Relaxed surfaces of Cu2Ga2SiGeS8 (P1)

Miller indices refer to the conventional cell with roughly a = 6.3 Å, b = 7.5 Å, c = 6.1 Å, alpha = 90.0°, beta = 90.0°, gamma = 90.0°. A slab's termination, or an adsorbate's site, needn't be the most stable one. Unless it was free, the lattice is the bulk crystal's, which may come from another functional.

A (011) slab (4 Cu, 4 Ga, 2 Ge, 16 S and 2 Si atoms), relaxed in r2SCAN with the first 12 atoms held:
28
Lattice="6.2338 0 0 0.0169 9.644 0 0 0 22.3656" pbc="T T F"
S 2.64 0.265 9.383
S 0.503 5.16 9.449
Ga 2.678 4.718 9.998
Ga 0.475 9.497 9.983
S 3.609 6.745 10.492
S 5.766 1.85 10.577
S 2.7 3.321 11.839
S 0.462 8.07 11.788
Cu 0.523 2.803 12.4
Cu 2.625 7.635 12.373
S 5.592 4.761 12.932
S 3.703 9.589 12.927
S 0.451 2.3 6.955
S 2.723 7.165 7.035
Cu 2.373 2.012 7.998
Cu 0.772 6.885 8.049
S 3.721 3.751 8.226
S 5.568 8.58 8.232
Ge 5.863 3.199 8.683
Si 3.512 8.03 8.687
Si 3.566 4.369 13.523
Ge 5.818 9.204 13.534
Ga 2.593 1.534 13.952
Ga 0.529 6.295 13.976
S 2.755 6.235 14.19
S 0.391 1.498 14.285
S 3.479 3.102 15.219
S 5.928 7.85 15.287

A (011) slab (4 Cu, 4 Ga, 2 Ge, 16 S and 2 Si atoms), relaxed in r2SCAN with the first 14 atoms held:
28
Lattice="6.2338 0 0 0.0169 9.644 0 0 0 22.3656" pbc="T T F"
S 0.451 2.3 5.705
S 2.723 7.165 5.785
Cu 2.373 2.012 6.748
Cu 0.772 6.885 6.799
S 3.721 3.751 6.976
S 5.568 8.58 6.982
Ge 5.863 3.199 7.433
Si 3.512 8.03 7.437
S 2.64 0.265 8.133
S 0.503 5.16 8.199
Ga 2.678 4.718 8.748
Ga 0.475 9.497 8.733
S 3.609 6.745 9.242
S 5.766 1.85 9.327
S 0.453 8.172 10.74
S 2.696 3.416 10.759
Cu 2.617 7.552 11.101
Cu 0.534 2.717 11.152
S 5.609 4.727 11.61
S 3.684 9.559 11.62
Si 3.636 4.422 12.401
Ge 5.739 9.262 12.451
Ga 2.597 1.575 12.614
Ga 0.529 6.354 12.593
S 2.761 6.266 13.027
S 0.396 1.537 13.126
S 3.524 3.048 14.006
S 5.894 7.774 14.075

A (011) slab (4 Cu, 4 Ga, 2 Ge, 16 S and 2 Si atoms), relaxed in r2SCAN with the first 14 atoms held:
28
Lattice="6.2338 0 0 0.0169 9.644 0 0 0 22.3656" pbc="T T F"
S 5.928 7.85 5.829
S 3.479 3.102 5.897
S 0.391 1.498 6.831
S 2.755 6.235 6.925
Ga 0.529 6.295 7.139
Ga 2.593 1.534 7.164
Si 3.566 4.369 7.593
Ge 5.818 9.204 7.581
S 5.592 4.761 8.183
S 3.703 9.589 8.189
Cu 0.523 2.803 8.716
Cu 2.625 7.635 8.742
S 2.7 3.321 9.277
S 0.462 8.07 9.327
S 5.74 1.83 10.512
S 3.659 6.719 10.573
Ga 2.694 4.801 11.338
Ga 0.462 9.558 11.309
S 0.473 5.114 11.537
S 2.673 0.222 11.58
Ge 5.872 3.168 12.381
Si 3.515 8.005 12.354
Cu 2.431 1.93 13.008
S 3.759 3.702 12.988
Cu 0.702 6.819 12.955
S 5.532 8.549 12.964
S 2.657 7.132 13.973
S 0.519 2.261 14.077

A (011) slab with CO added as an adsorbate (1 C, 4 Cu, 4 Ga, 2 Ge, 1 O, 16 S and 2 Si atoms), relaxed in r2SCAN with the first 14 atoms held:
30
Lattice="6.2338 0 0 0.0169 9.644 0 0 0 22.3656" pbc="T T F"
S 5.928 7.85 5.829
S 3.479 3.102 5.897
S 0.391 1.498 6.831
S 2.755 6.235 6.925
Ga 0.529 6.295 7.139
Ga 2.593 1.534 7.164
Si 3.566 4.369 7.593
Ge 5.818 9.204 7.581
S 5.592 4.761 8.183
S 3.703 9.589 8.189
Cu 0.523 2.803 8.716
Cu 2.625 7.635 8.742
S 2.7 3.321 9.277
S 0.462 8.07 9.327
S 5.74 1.905 10.551
S 3.669 6.731 10.606
Ga 0.467 9.597 11.2
S 2.67 0.312 11.594
S 0.504 5.203 11.669
Ga 2.714 5.32 12.174
Si 3.599 8.132 12.226
Ge 5.943 3.22 12.426
S 5.567 8.653 12.936
Cu 2.471 1.966 13.053
S 3.855 3.665 13.19
Cu 0.33 6.646 13.519
S 2.686 7.066 13.807
S 0.594 2.334 14.146
C 5.933 5.991 15.113
O 5.556 5.639 16.12

A (011) slab with CO added as an adsorbate (1 C, 4 Cu, 4 Ga, 2 Ge, 1 O, 16 S and 2 Si atoms), relaxed in r2SCAN with the first 14 atoms held:
30
Lattice="6.2338 0 0 0.0169 9.644 0 0 0 22.3656" pbc="T T F"
S 5.928 7.85 5.829
S 3.479 3.102 5.897
S 0.391 1.498 6.831
S 2.755 6.235 6.925
Ga 0.529 6.295 7.139
Ga 2.593 1.534 7.164
Si 3.566 4.369 7.593
Ge 5.818 9.204 7.581
S 5.592 4.761 8.183
S 3.703 9.589 8.189
Cu 0.523 2.803 8.716
Cu 2.625 7.635 8.742
S 2.7 3.321 9.277
S 0.462 8.07 9.327
S 5.734 1.887 10.537
S 3.671 6.721 10.588
Ga 0.451 9.599 11.207
S 0.51 5.098 11.59
S 2.626 0.319 11.683
Ga 2.724 5.237 12.105
Si 3.553 8.107 12.217
Ge 5.917 3.169 12.442
Cu 0.501 6.893 12.932
S 5.504 8.688 12.956
S 3.809 3.574 13.128
Cu 2.631 1.609 13.655
S 2.647 6.988 13.767
S 0.561 2.309 14.176
C 3.462 0.846 15.102
O 3.895 0.422 16.059

A (011) slab with CO added as an adsorbate (1 C, 4 Cu, 4 Ga, 2 Ge, 1 O, 16 S and 2 Si atoms), relaxed in r2SCAN with the first 14 atoms held:
30
Lattice="6.2338 0 0 0.0169 9.644 0 0 0 22.3656" pbc="T T F"
S 0.451 2.3 5.705
S 2.723 7.165 5.785
Cu 2.373 2.012 6.748
Cu 0.772 6.885 6.799
S 3.721 3.751 6.976
S 5.568 8.58 6.982
Ge 5.863 3.199 7.433
Si 3.512 8.03 7.437
S 2.64 0.265 8.133
S 0.503 5.16 8.199
Ga 2.678 4.718 8.748
Ga 0.475 9.497 8.733
S 3.609 6.745 9.242
S 5.766 1.85 9.327
S 0.453 8.113 10.647
S 2.672 3.387 10.786
Cu 2.596 7.578 11.068
Cu 0.449 2.766 11.162
S 3.71 9.509 11.644
S 5.583 4.785 11.651
Si 3.607 4.415 12.405
Ge 5.809 9.167 12.364
Ga 2.642 1.562 12.58
S 2.723 6.273 12.976
S 0.434 1.467 13.077
Ga 0.482 6.007 13.14
S 3.479 3.068 14.036
S 5.891 7.81 14.144
C 0.451 4.697 14.976
O 0.423 4.195 15.979

A (011) slab (4 Cu, 4 Ga, 2 Ge, 16 S and 2 Si atoms), relaxed in r2SCAN with the first 14 atoms held:
28
Lattice="6.2338 0 0 0.0169 9.644 0 0 0 22.3656" pbc="T T F"
S 5.928 7.85 5.829
S 3.479 3.102 5.897
S 0.391 1.498 6.831
S 2.755 6.235 6.925
Ga 0.529 6.295 7.139
Ga 2.593 1.534 7.164
Si 3.566 4.369 7.593
Ge 5.818 9.204 7.581
S 5.592 4.761 8.183
S 3.703 9.589 8.189
Cu 0.523 2.803 8.716
Cu 2.625 7.635 8.742
S 2.7 3.321 9.277
S 0.462 8.07 9.327
S 5.72 1.912 10.54
S 3.704 6.74 10.599
Ga 0.439 9.613 11.205
S 2.642 0.317 11.577
S 0.555 5.138 11.596
Ga 2.754 5.293 12.147
Si 3.576 8.141 12.213
Ge 5.954 3.203 12.436
Cu 0.493 6.945 12.921
Cu 2.503 1.969 13.049
S 5.502 8.743 12.984
S 3.886 3.666 13.218
S 2.645 7.054 13.77
S 0.619 2.308 14.14

A (011) slab (4 Cu, 4 Ga, 2 Ge, 16 S and 2 Si atoms), relaxed in HSE06+D4 with the first 14 atoms held:
28
Lattice="6.2338 0 0 0.0169 9.644 0 0 0 22.3656" pbc="T T F"
S 5.928 7.85 5.829
S 3.479 3.102 5.897
S 0.391 1.498 6.831
S 2.755 6.235 6.925
Ga 0.529 6.295 7.139
Ga 2.593 1.534 7.164
Si 3.566 4.369 7.593
Ge 5.818 9.204 7.581
S 5.592 4.761 8.183
S 3.703 9.589 8.189
Cu 0.523 2.803 8.716
Cu 2.625 7.635 8.742
S 2.7 3.321 9.277
S 0.462 8.07 9.327
S 5.671 1.88 10.501
S 3.754 6.716 10.537
Ga 0.434 9.616 11.18
S 2.645 0.285 11.474
S 0.566 5.098 11.469
Ga 2.758 5.276 12.033
Si 3.573 8.121 12.134
Ge 5.948 3.199 12.34
Cu 0.456 6.898 12.825
S 5.479 8.732 12.922
Cu 2.544 1.955 12.957
S 3.909 3.696 13.13
S 2.631 7.032 13.665
S 0.618 2.286 14.022

A (011) slab with CO added as an adsorbate (1 C, 4 Cu, 4 Ga, 2 Ge, 1 O, 16 S and 2 Si atoms), relaxed in HSE06+D4 with the first 14 atoms held:
30
Lattice="6.2338 0 0 0.0169 9.644 0 0 0 22.3656" pbc="T T F"
S 5.928 7.85 5.829
S 3.479 3.102 5.897
S 0.391 1.498 6.831
S 2.755 6.235 6.925
Ga 0.529 6.295 7.139
Ga 2.593 1.534 7.164
Si 3.566 4.369 7.593
Ge 5.818 9.204 7.581
S 5.592 4.761 8.183
S 3.703 9.589 8.189
Cu 0.523 2.803 8.716
Cu 2.625 7.635 8.742
S 2.7 3.321 9.277
S 0.462 8.07 9.327
S 5.693 1.867 10.503
S 3.732 6.713 10.545
Ga 0.46 9.597 11.179
S 2.669 0.282 11.494
S 0.518 5.172 11.526
Ga 2.719 5.305 12.051
Si 3.599 8.117 12.149
Ge 5.942 3.22 12.313
S 5.539 8.662 12.89
Cu 2.506 1.951 12.965
S 3.881 3.691 13.088
Cu 0.3 6.624 13.37
S 2.669 7.04 13.696
S 0.598 2.355 14.033
C 5.899 5.896 14.984
O 5.531 5.535 15.98
